Relaxed structures: R-3c AlF3(01-12) on R-3c GaF3(01-12)

1 cell of AlF3(01-12) on 1 of GaF3(01-12), with [2-1-10] along [2-1-10]; the film is strained by +4.2% and +0.7% in the plane and +0.1% along its normal. The learned potential PET-MAD placed the film on the substrate, for up to three pairs of terminations. DFT then relaxed up to 6 Å on each side of the interface, with the rest of the substrate held and the rest of the film rigid, and the same atoms of each slab alone.

The strained slab of R-3c AlF3(01-12) alone (12 Al and 36 F atoms), relaxed in r2SCAN+rVV10:
48
Lattice="4.8291 0 0 0 5.2051 0 0 0 34.56" pbc="T T F"
F 1.946 2.405 6.851
F 3.618 0.95 8.225
F 3.787 3.619 8.243
Al 2.426 2.369 8.44
Al 4.805 4.966 8.759
F 1.139 1.087 8.881
F 1.317 3.821 8.886
F 2.828 2.331 10.278
F 4.295 4.935 10.417
F 1.332 0.829 11.758
F 1.038 3.439 11.759
Al 2.399 2.276 12.043
Al 4.81 4.877 12.123
F 3.752 1.125 12.409
F 3.454 3.711 12.414
F 1.953 2.218 13.82
F 0.457 4.818 13.826
F 3.42 0.615 15.235
F 3.819 3.218 15.23
Al 2.409 2.11 15.554
Al 4.824 4.711 15.552
F 1.006 0.991 15.88
F 1.403 3.608 15.875
F 2.872 2.009 17.285
F 4.367 4.614 17.279
F 1.405 0.41 18.689
F 1.005 3.011 18.694
Al 2.41 1.902 19.011
Al 4.824 4.506 19.013
F 3.818 0.8 19.334
F 3.421 3.387 19.339
F 1.953 1.806 20.738
F 0.457 4.406 20.743
F 3.819 2.807 22.148
F 3.42 0.203 22.153
Al 2.41 1.697 22.439
Al 4.819 4.297 22.515
F 1.022 0.575 22.804
F 1.391 3.172 22.803
F 2.923 1.625 24.142
F 4.397 4.232 24.284
F 1.262 0.256 25.697
F 1.055 2.723 25.681
Al 2.414 1.596 25.8
Al 4.792 4.189 26.135
F 3.616 0.419 26.345
F 3.414 2.956 26.321
F 0.444 4.138 27.732
